Relaxed structures: Fm-3m Pt(111) on Fm-3m Ni(110)

5 cells of Pt(111) on 4 of Ni(110), with [1-21] along [1-10]; the film is strained by +1.8% and −0.3% in the plane and −0.8% along its normal. The learned potential PET-MAD placed the film on the substrate, for up to three pairs of terminations. DFT then relaxed up to 6 Å on each side of the interface, with the rest of the substrate held and the rest of the film rigid, and the same atoms of each slab alone.

The interface (Ni40Pt30), relaxed in r2SCAN+rVV10:
70
Lattice="-4.9059 0 0 -2.4529 -6.938 0 0 0 38.4" pbc="T T F"
Ni -6.132 -5.204 7.087
Ni -3.679 -5.204 7.087
Ni -3.679 -1.734 7.087
Ni -1.226 -1.734 7.087
Ni -4.906 -3.469 8.314
Ni -2.453 -3.469 8.314
Ni -2.453 0 8.314
Ni 0 0 8.314
Ni -6.132 -5.204 9.54
Ni -3.679 -5.204 9.54
Ni -3.679 -1.734 9.54
Ni -1.226 -1.734 9.54
Ni -4.906 -3.469 10.767
Ni -2.453 -3.469 10.767
Ni -2.453 0 10.767
Ni 0 0 10.767
Ni -6.132 -5.204 11.993
Ni -3.679 -5.204 11.993
Ni -3.679 -1.734 11.993
Ni -1.226 -1.734 11.993
Ni -4.906 -6.936 13.218
Ni -4.906 -3.469 13.221
Ni -2.453 -3.469 13.22
Ni -0.001 0 13.217
Ni -6.132 -5.203 14.435
Ni -3.68 -5.198 14.446
Ni -3.68 -1.732 14.434
Ni -1.226 -1.737 14.444
Ni -2.458 -6.936 15.663
Ni -4.907 -3.469 15.675
Ni -2.454 -3.467 15.675
Ni -2.452 0.001 15.664
Ni -6.135 -5.203 16.89
Ni -3.683 -5.187 16.916
Ni -1.23 -1.751 16.916
Ni -3.682 -1.732 16.888
Ni -4.905 -3.47 18.106
Ni -2.454 -3.458 18.109
Ni -4.901 -0.001 18.062
Ni -2.447 -0.002 18.063
Pt -3.693 -5.436 19.76
Pt -1.243 -1.417 19.817
Pt -3.7 -2.674 20.137
Pt -6.145 -6.892 20.184
Pt -6.148 -4.179 20.152
Pt -2.925 -6.894 22.276
Pt -2.906 -4.149 22.326
Pt -5.35 -2.707 22.333
Pt -5.313 -5.505 22.351
Pt -2.86 -1.35 22.352
Pt -4.521 -6.911 24.578
Pt -2.083 -5.53 24.568
Pt -4.53 -4.134 24.58
Pt -2.08 -2.753 24.578
Pt -4.535 -1.357 24.571
Pt -6.182 -6.921 26.801
Pt -3.729 -5.533 26.801
Pt -6.182 -4.146 26.801
Pt -3.729 -2.758 26.801
Pt -1.276 -1.37 26.801
Pt -2.902 -6.919 29.028
Pt -5.355 -5.531 29.028
Pt -2.902 -4.144 29.028
Pt -5.355 -2.756 29.028
Pt -2.902 -1.369 29.028
Pt -4.53 -6.915 31.296
Pt -2.077 -5.527 31.296
Pt -4.53 -4.14 31.296
Pt -2.077 -2.752 31.296
Pt -4.53 -1.365 31.296

The strained slab of Fm-3m Pt(111) alone (Pt30), relaxed in r2SCAN+rVV10:
30
Lattice="-4.9059 0 0 -2.4529 -6.938 0 0 0 25.6" pbc="T T F"
Pt -6.176 -6.923 7.239
Pt -3.723 -5.536 7.238
Pt -6.175 -4.148 7.238
Pt -3.723 -2.761 7.238
Pt -1.27 -1.373 7.239
Pt -2.883 -6.919 9.492
Pt -5.335 -5.532 9.491
Pt -2.881 -4.144 9.491
Pt -5.335 -2.757 9.491
Pt -2.883 -1.369 9.492
Pt -4.516 -6.911 11.704
Pt -2.063 -5.523 11.704
Pt -4.516 -4.135 11.704
Pt -2.063 -2.748 11.704
Pt -4.516 -1.36 11.704
Pt -6.154 -6.913 13.912
Pt -3.701 -5.525 13.912
Pt -6.154 -4.137 13.912
Pt -3.701 -2.75 13.912
Pt -1.248 -1.362 13.912
Pt -2.874 -6.911 16.14
Pt -5.327 -5.523 16.14
Pt -2.874 -4.136 16.14
Pt -5.327 -2.748 16.14
Pt -2.875 -1.361 16.14
Pt -4.502 -6.907 18.408
Pt -2.049 -5.519 18.408
Pt -4.502 -4.132 18.408
Pt -2.049 -2.744 18.408
Pt -4.502 -1.357 18.408
